Relaxed structures: Im-3m K(110) on Pbam Ca2SnO4(111)

7 cells of K(110) on 2 of Ca2SnO4(111), with [3-31] along [1-10]; the film is strained by +0.7% and −4.8% in the plane and +1.3% along its normal. The learned potential PET-MAD placed the film on the substrate, for up to three pairs of terminations. DFT then relaxed up to 6 Å on each side of the interface, with the rest of the substrate held and the rest of the film rigid, and the same atoms of each slab alone.

The interface (Ca56K28O112Sn28), relaxed in r2SCAN+rVV10:
224
Lattice="-4.9968 10.0887 0 -8.2271 -10.0887 0 0 0 44.8" pbc="T T F"
O -7.613 -1.368 6.621
O -5.998 8.721 6.621
Ca -8.105 -6.311 6.871
O -11.395 0.023 6.926
O -4.784 0.023 6.926
Ca -6.49 3.778 6.871
O -8.989 -4.285 7.051
Ca -9.829 -1.582 7.062
Ca -3.217 -1.582 7.062
O -7.373 5.804 7.051
O -8.684 3.338 7.244
O -2.072 3.338 7.244
O -11.567 -3.033 7.647
O -4.955 -3.033 7.647
Sn -6.676 0.039 7.602
Sn -0.064 0.039 7.602
Sn -4.211 -4.859 7.703
Sn -2.596 5.229 7.703
Ca -10.414 1.874 7.756
Ca -3.802 1.874 7.756
O -6.217 -5.611 8.013
Ca -7.228 -3.18 7.989
O -4.602 4.478 8.013
Ca -5.613 6.909 7.989
O -7.818 -8.144 8.222
O -6.203 1.945 8.222
O -8.675 0.5 8.453
O -2.063 0.5 8.453
O -9.132 -2.286 9.273
O -2.52 -2.285 9.273
O -6.469 -0.865 9.458
Ca -8.014 2.7 9.516
Ca -1.403 2.7 9.516
O -4.854 9.224 9.458
O -10.611 -5.096 9.731
O -8.996 4.992 9.731
Ca -11.386 -2.355 9.905
Ca -4.774 -2.355 9.905
O -10.3 2.48 10.022
O -3.688 2.48 10.022
Sn -5.985 -5.709 10.201
Sn -8.467 -0.624 10.205
Sn -1.855 -0.624 10.205
Sn -4.37 4.379 10.201
O -6.621 -3.801 10.295
O -5.006 6.288 10.295
Ca -12.11 1.114 10.501
Ca -5.498 1.114 10.501
O -7.902 -6.382 10.794
O -6.287 3.707 10.794
Ca -8.871 -4.025 10.852
Ca -7.256 6.064 10.852
O -10.398 -0.386 11.097
O -3.786 -0.386 11.097
O -7.765 1.052 11.129
O -1.153 1.052 11.129
O -10.753 -3.13 12.014
O -4.141 -3.13 12.014
O -8.127 -1.682 12.035
O -1.515 -1.682 12.035
Ca -9.612 1.968 12.227
Ca -3 1.968 12.227
O -5.629 -5.814 12.303
O -4.014 4.274 12.303
Ca -6.413 -3.188 12.609
Ca -4.798 6.901 12.609
O -6.888 -8.393 12.759
O -5.272 1.696 12.759
Sn -7.571 -6.489 12.913
Sn -10.069 -1.445 12.913
Sn -3.457 -1.445 12.913
Sn -5.956 3.6 12.913
O -8.254 -4.585 13.067
O -6.639 5.504 13.067
Ca -7.113 0.299 13.218
Ca -0.501 0.299 13.218
O -9.513 -7.163 13.524
O -7.898 2.925 13.524
Ca -10.527 -4.857 13.6
Ca -8.912 5.231 13.6
O -12.011 -1.207 13.791
O -5.399 -1.207 13.791
O -9.386 0.241 13.813
O -2.774 0.241 13.813
O -5.756 -3.93 14.74
O -4.141 6.159 14.74
O -9.742 -2.482 14.761
O -3.13 -2.482 14.761
O -7.244 -6.614 15.029
Ca -11.227 1.168 14.953
Ca -4.615 1.168 14.953
O -5.629 3.474 15.029
Ca -8.028 -3.988 15.335
Ca -6.413 6.101 15.335
O -8.503 -9.193 15.485
O -6.888 0.896 15.485
Sn -9.186 -7.289 15.639
Sn -11.684 -2.244 15.639
Sn -5.072 -2.244 15.639
Sn -7.571 2.8 15.639
O -9.869 -5.385 15.793
O -8.254 4.704 15.793
Ca -8.729 -0.501 15.943
Ca -2.116 -0.501 15.943
O -9.513 2.125 16.249
O -2.901 2.125 16.249
Ca -5.53 -5.657 16.325
Ca -3.915 4.431 16.325
O -7.015 -2.007 16.517
O -11.001 -0.559 16.539
O -4.389 -0.559 16.539
O -5.4 8.082 16.517
O -7.371 -4.73 17.466
O -11.357 -3.282 17.487
O -4.745 -3.282 17.487
O -5.756 5.359 17.466
Ca -12.842 0.368 17.679
Ca -6.23 0.368 17.679
O -8.859 -7.414 17.755
O -7.244 2.674 17.755
Ca -9.644 -4.788 18.061
Ca -8.028 5.301 18.061
O -8.503 0.096 18.211
O -1.891 0.096 18.211
Sn -6.688 -3.044 18.365
Sn -9.186 2 18.365
Sn -2.574 2 18.365
Sn -5.072 7.044 18.365
O -9.869 3.904 18.519
O -3.257 3.904 18.519
Ca -10.344 -1.301 18.669
Ca -3.732 -1.301 18.669
O -11.128 1.326 18.975
O -4.516 1.326 18.975
Ca -7.145 -6.457 19.051
Ca -5.53 3.631 19.051
O -8.63 -2.807 19.243
O -7.015 7.282 19.243
O -6.004 -1.359 19.265
O -4.389 8.73 19.265
O -8.992 -5.547 20.182
O -6.35 -4.079 20.203
O -7.373 4.546 20.183
O -4.749 5.986 20.201
Ca -7.889 -0.43 20.397
Ca -1.241 -0.413 20.421
O -8.86 1.901 20.479
O -2.277 1.903 20.49
Ca -4.644 -5.627 20.754
Ca -3.025 4.468 20.776
O -10.106 -0.699 20.946
Sn -8.296 -3.857 21.046
O -3.532 -0.701 20.993
Sn -10.85 1.197 21.113
Sn -4.17 1.209 21.081
Sn -6.663 6.232 21.058
O -6.447 -6.923 21.256
O -4.874 3.101 21.28
O -7.776 -9.45 21.433
Ca -5.362 -2.116 21.375
Ca -12.011 -1.972 21.393
O -6.162 0.559 21.642
Ca -8.697 -7.325 21.777
Ca -7.145 2.859 21.769
O -10.281 -3.574 21.865
O -3.658 -3.6 21.891
O -7.635 -2.182 21.993
O -6.054 7.897 22.014
O -8.049 -4.89 22.88
O -6.43 5.149 22.882
O -8.91 3.669 23.049
O -2.333 3.68 23.003
Ca -9.559 -1.251 23.151
O -10.408 1.125 23.199
O -3.902 1.065 23.241
Ca -2.859 -1.267 23.256
Ca -6.295 -6.395 23.457
Ca -4.685 3.698 23.535
Sn -10.056 -4.543 23.649
O -11.779 -1.467 23.593
O -5.164 -1.528 23.746
Sn -5.908 0.317 23.654
Sn -8.415 5.532 23.678
Ca -7.039 -3.012 24.042
O -8.03 -7.771 24.095
Ca -5.269 7.209 24.071
O -6.396 2.212 24.187
O -5.318 -4.473 24.435
O -7.753 -0.281 24.376
Ca -8.669 1.833 24.439
Ca -1.97 1.784 24.356
O -1.127 -0.299 24.475
Sn -12.229 0.348 24.47
O -3.703 5.572 24.475
O -9.216 -3.16 24.834
O -7.522 6.888 24.883
K -4.703 -2.584 26.243
K -9.152 -1.136 26.554
K -7.386 -7.052 26.729
K -10.914 -4.266 26.844
K -5.512 1.704 26.905
K -7.076 5.214 26.925
K -1.246 -0.845 26.984
K -9.511 2.957 30.217
K -7.897 -4.151 30.532
K -1.653 1.763 30.497
K -11.439 -1.242 30.684
K -6.44 -0.001 30.721
K -3.097 -2.672 30.829
K -4.794 4.573 30.769
K -7.197 -7.795 34.471
K -10.514 -4.912 34.471
K -5.561 -3.471 34.471
K -8.877 -0.589 34.471
K -3.924 0.853 34.471
K -7.24 3.735 34.471
K -5.604 8.059 34.471
K -8.036 -4.193 38.264
K -3.083 -2.752 38.264
K -11.353 -1.311 38.264
K -6.399 0.131 38.264
K -1.446 1.572 38.264
K -9.716 3.013 38.264
K -4.763 4.454 38.264

The strained slab of Im-3m K(110) alone (K28), relaxed in r2SCAN+rVV10:
28
Lattice="-4.9968 10.0887 0 -8.2271 -10.0887 0 0 0 25.6" pbc="T T F"
K -10.616 -4.561 7.144
K -8.954 -0.24 7.138
K -7.354 4.074 7.146
K -7.295 -7.451 7.156
K -5.621 -3.089 7.171
K -4.018 1.235 7.17
K -5.725 8.4 7.151
K -8.032 -4.191 10.914
K -3.076 -2.742 10.938
K -11.347 -1.297 10.915
K -6.393 0.135 10.928
K -1.445 1.581 10.934
K -9.707 3.021 10.918
K -4.766 4.463 10.913
K -7.193 -7.836 14.67
K -10.509 -4.953 14.67
K -5.556 -3.512 14.67
K -8.873 -0.63 14.67
K -3.919 0.812 14.67
K -7.236 3.694 14.67
K -5.599 8.018 14.67
K -8.031 -4.234 18.462
K -3.078 -2.793 18.462
K -11.348 -1.352 18.462
K -6.395 0.09 18.462
K -1.441 1.531 18.462
K -9.711 2.972 18.462
K -4.758 4.413 18.462
